Relaxed structures: Fd-3m Ca2Ta2O7(110) on Fd-3m Ca2Nb2O7(110)

1 cell of Ca2Ta2O7(110) on 1 of Ca2Nb2O7(110), with [1-10] along [1-10]; the film is strained by +0.0% and +0.0% in the plane and +0.1% along its normal. The learned potential PET-MAD placed the film on the substrate, for up to three pairs of terminations. DFT then relaxed up to 6 Å on each side of the interface, with the rest of the substrate held and the rest of the film rigid, and the same atoms of each slab alone.

The interface (40 Ca, 20 Nb, 140 O and 20 Ta atoms), relaxed in r2SCAN+rVV10:
220
Lattice="7.3645 0 0 0 10.415 0 0 0 51.2" pbc="T T F"
O 1.492 2.868 6.85
O 5.863 2.868 6.858
Nb 7.36 3.786 7.351
Ca 3.673 4.006 7.406
O 1.39 5.416 7.62
O 5.986 5.421 7.619
O 3.684 6.147 8.808
Ca 1.875 1.319 9.059
Ca 5.483 1.318 9.062
O 3.678 2.783 9.129
O 0 7.291 9.082
O 3.681 10.117 9.118
O 0.001 3.284 9.16
Nb 1.745 6.417 9.174
Nb 5.614 6.416 9.176
O 7.363 0.307 9.328
O 2.253 7.931 10.331
O 5.115 7.932 10.333
O 1.471 5.232 10.567
O 5.891 5.231 10.568
Nb 3.682 9.238 10.712
Ca 0.001 9.172 10.87
Nb 0 3.808 11.05
Ca 3.682 3.805 11.092
O 2.259 0.065 11.387
O 5.102 0.066 11.39
O 1.462 2.675 11.363
O 5.9 2.676 11.36
O 0 0.596 12.795
Nb 1.841 1.302 12.795
Nb 5.523 1.302 12.795
O 3.682 2.008 12.795
O 0 4.612 12.795
O 3.682 5.207 12.795
Ca 1.841 6.509 12.795
Ca 5.523 6.509 12.795
O 0 7.811 12.795
O 3.682 8.407 12.795
O 2.262 0 14.214
O 5.102 0 14.214
O 1.42 2.604 14.214
O 5.945 2.604 14.214
Nb 0 3.906 14.636
Ca 3.682 3.906 14.636
Ca 0 9.113 14.636
Nb 3.682 9.113 14.636
O 1.42 5.207 15.057
O 5.945 5.207 15.057
O 2.262 7.811 15.057
O 5.102 7.811 15.057
O 0 0 16.477
Ca 1.841 1.302 16.477
Ca 5.523 1.302 16.477
O 3.682 2.604 16.477
O 0 3.2 16.477
O 3.682 5.803 16.477
Nb 1.841 6.509 16.477
Nb 5.523 6.509 16.477
O 0 7.215 16.477
O 3.682 9.819 16.477
O 1.42 5.207 17.897
O 5.945 5.207 17.897
O 2.262 7.811 17.897
O 5.102 7.811 17.897
Nb 0 3.906 18.318
Ca 3.682 3.906 18.318
Ca 0 9.113 18.318
Nb 3.682 9.113 18.318
O 2.262 0 18.739
O 5.102 0 18.739
O 1.42 2.604 18.739
O 5.945 2.604 18.739
O 0.012 0.569 20.129
Nb 1.905 1.295 20.14
Nb 5.581 1.257 20.14
O 3.693 2.032 20.147
O 3.683 5.233 20.116
Ca 1.862 6.526 20.137
Ca 5.499 6.535 20.137
O 0 7.771 20.1
O 0.001 4.575 20.18
O 3.683 8.48 20.156
O 2.202 0.012 21.572
O 5.158 0.011 21.57
O 1.418 2.612 21.579
O 5.95 2.61 21.583
Ca 3.705 3.814 21.787
Ca 0.017 9.077 21.811
Nb 0.003 3.881 22.065
Nb 3.683 9.133 22.129
O 1.425 5.243 22.448
O 5.937 5.241 22.445
O 2.284 7.819 22.424
O 5.078 7.82 22.426
O 3.682 2.614 23.639
Ca 1.885 1.34 23.736
Ca 5.478 1.339 23.735
O 0 7.418 23.692
O 3.68 10.028 23.779
O 7.363 10.137 23.834
O 0 3.141 23.88
Nb 1.79 6.511 23.884
Nb 5.579 6.511 23.882
O 3.683 6.127 24.133
O 1.374 5.185 25.181
O 5.991 5.183 25.179
Ca 3.681 3.99 25.33
O 1.732 7.925 25.326
O 5.632 7.924 25.327
Ta 7.363 8.978 25.315
O 1.741 2.708 25.913
O 5.622 2.708 25.913
Nb -0.001 3.739 25.916
Ca 3.682 9.181 25.881
O 1.363 10.39 26.046
O 5.999 10.389 26.047
O 3.681 0.878 27.112
Ta 1.795 1.304 27.354
Ta 5.567 1.304 27.353
O 3.683 4.818 27.44
O 7.363 4.902 27.372
O 7.363 8.342 27.355
Ca 1.893 6.546 27.457
Ca 5.47 6.546 27.457
O 7.364 2.168 27.551
O 3.681 7.818 27.587
O 1.428 0.021 28.788
O 5.935 0.021 28.788
O 2.29 2.607 28.791
O 5.073 2.606 28.792
Ta 3.682 3.941 29.111
Ta 7.364 9.091 29.153
Ca -0.001 3.861 29.413
Ca 3.68 9.022 29.427
O 1.415 7.809 29.645
O 5.948 7.809 29.646
O 2.201 5.204 29.651
O 5.162 5.204 29.653
O 7.363 9.778 31.048
O 3.682 0.019 31.11
Ca 1.865 1.318 31.084
Ca 5.5 1.316 31.082
O -0.001 2.561 31.123
O 3.682 3.264 31.064
O 7.363 5.784 31.091
Ta 1.838 6.491 31.079
Ta 5.523 6.492 31.08
O 3.681 7.219 31.068
O 2.262 5.207 32.482
O 5.101 5.208 32.485
O 1.418 7.812 32.48
O 5.945 7.812 32.483
Ta 3.682 3.907 32.907
Ca 7.363 3.902 32.906
Ca 3.682 9.115 32.906
Ta 7.363 9.112 32.905
O 1.418 0 33.328
O 5.946 0.001 33.328
O 2.264 2.602 33.328
O 5.099 2.603 33.329
Ta 1.841 1.301 34.748
Ta 5.522 1.301 34.748
O 0 2.016 34.745
O 3.679 4.617 34.748
O 7.364 5.207 34.747
Ca 1.838 6.51 34.746
Ca 5.524 6.51 34.749
O 3.682 7.81 34.747
O 0.002 8.402 34.748
O 3.681 0.586 34.75
O 1.419 0.001 36.17
O 5.944 -0.001 36.167
O 2.262 2.604 36.167
O 5.1 2.605 36.165
Ca 0 3.908 36.59
Ta 3.681 3.905 36.59
Ta -0.001 9.115 36.591
Ca 3.681 9.109 36.591
O 2.264 5.208 37.013
O 5.1 5.208 37.012
O 1.417 7.811 37.014
O 5.946 7.81 37.012
O 3.681 -0.001 38.431
Ca 1.842 1.302 38.434
Ca 5.521 1.302 38.43
O -0.001 2.603 38.431
O 3.684 3.194 38.433
O 7.363 5.794 38.435
Ta 1.84 6.509 38.432
Ta 5.523 6.509 38.432
O 3.682 7.223 38.43
O 7.361 9.825 38.432
O 2.258 5.253 39.827
O 5.105 5.253 39.827
O 1.452 7.873 39.841
O 5.908 7.874 39.844
Ca 3.68 8.991 40.134
Ta 7.363 9.026 40.189
Ca 7.363 3.977 40.354
Ta 3.682 4.034 40.489
O 1.471 0.01 40.663
O 5.891 0.01 40.665
O 2.257 2.712 40.895
O 5.106 2.714 40.898
O 7.361 5.518 41.905
Ta 1.758 1.211 42.046
Ta 5.605 1.21 42.048
O 0 2.06 42.131
O 3.679 4.898 42.108
O 3.68 7.986 42.094
O 0.004 8.493 42.062
Ca 1.877 6.511 42.244
Ca 5.479 6.509 42.249
O 3.683 0.956 42.441
O 1.371 0.203 43.606
O 5.995 0.207 43.607
Ta 0.002 9.011 43.862
Ca 3.682 9.163 43.853
O 1.499 8.065 44.364
O 5.862 8.068 44.351

The strained slab of Fd-3m Ca2Ta2O7(110) alone (20 Ca, 70 O and 20 Ta atoms), relaxed in r2SCAN+rVV10:
110
Lattice="7.3645 0 0 0 10.415 0 0 0 33.6" pbc="T T F"
O 1.496 8.07 7.201
O 5.862 8.071 7.206
Ta 7.362 9.021 7.693
Ca 3.673 9.189 7.691
O 1.371 0.205 7.939
O 6.003 0.211 7.935
O 3.685 0.982 9.085
Ca 1.856 6.574 9.309
Ca 5.505 6.575 9.305
O 0.004 2.069 9.419
O 3.682 4.935 9.381
Ta 1.762 1.219 9.489
Ta 5.607 1.22 9.487
O 3.679 8.039 9.46
O 0 8.498 9.488
O 7.362 5.532 9.604
O 2.264 2.728 10.644
O 5.107 2.731 10.639
O 1.486 0.017 10.861
O 5.881 0.018 10.859
Ta 3.684 4.061 10.979
Ca 0 3.984 11.119
Ta 0.001 9.041 11.379
Ca 3.683 9.023 11.441
O 2.256 5.254 11.685
O 5.109 5.254 11.688
O 1.44 7.871 11.716
O 5.926 7.872 11.718
O 3.684 0.062 13.124
Ca 1.901 1.46 13.129
Ca 5.466 1.459 13.13
O 0.001 2.663 13.056
O 3.685 3.267 13.086
O 0.002 5.842 13.116
Ta 1.857 6.462 13.116
Ta 5.514 6.461 13.117
O 3.684 7.243 13.117
O 0 9.889 13.098
O 2.265 5.21 14.513
O 5.103 5.212 14.516
O 1.42 7.815 14.511
O 5.947 7.815 14.514
Ca 0.001 3.905 14.937
Ta 3.684 3.911 14.937
Ta 0.001 9.115 14.936
Ca 3.685 9.118 14.937
O 1.421 0.003 15.358
O 5.948 0.004 15.359
O 2.266 2.605 15.359
O 5.101 2.606 15.36
O 3.684 0.589 16.781
Ta 1.843 1.304 16.778
Ta 5.525 1.304 16.778
O 0.002 2.019 16.776
O 3.681 4.621 16.778
O 0.002 5.21 16.777
Ca 1.841 6.513 16.777
Ca 5.527 6.513 16.78
O 3.684 7.813 16.778
O 0.004 8.405 16.779
O 1.421 0.004 18.2
O 5.947 0.003 18.197
O 2.265 2.607 18.198
O 5.102 2.608 18.195
Ca 0.002 3.911 18.621
Ta 3.684 3.908 18.62
Ta 0.002 9.118 18.622
Ca 3.683 9.112 18.622
O 2.266 5.212 19.043
O 5.103 5.211 19.043
O 1.419 7.814 19.044
O 5.949 7.813 19.043
O 3.684 0.003 20.462
Ca 1.845 1.305 20.464
Ca 5.523 1.306 20.461
O 0.002 2.606 20.462
O 3.687 3.197 20.464
O 0.001 5.797 20.465
Ta 1.843 6.512 20.463
Ta 5.525 6.512 20.463
O 3.684 7.226 20.46
O 7.364 9.828 20.463
O 2.261 5.257 21.858
O 5.107 5.256 21.858
O 1.454 7.876 21.871
O 5.911 7.877 21.874
Ta 0.001 9.029 22.22
Ca 3.683 8.994 22.165
Ca 0.001 3.98 22.384
Ta 3.685 4.037 22.519
O 1.473 0.013 22.694
O 5.894 0.013 22.696
O 2.259 2.715 22.925
O 5.109 2.717 22.929
O -0.001 5.521 23.936
Ta 1.76 1.214 24.077
Ta 5.607 1.213 24.079
O 3.681 4.901 24.139
O 3.683 7.989 24.125
O 0.006 8.496 24.092
O 0.003 2.063 24.161
Ca 1.88 6.514 24.274
Ca 5.482 6.512 24.279
O 3.685 0.959 24.472
O 1.373 0.206 25.637
O 5.998 0.21 25.637
Ta 0.004 9.014 25.893
Ca 3.684 9.167 25.884
O 1.501 8.068 26.395
O 5.865 8.071 26.381
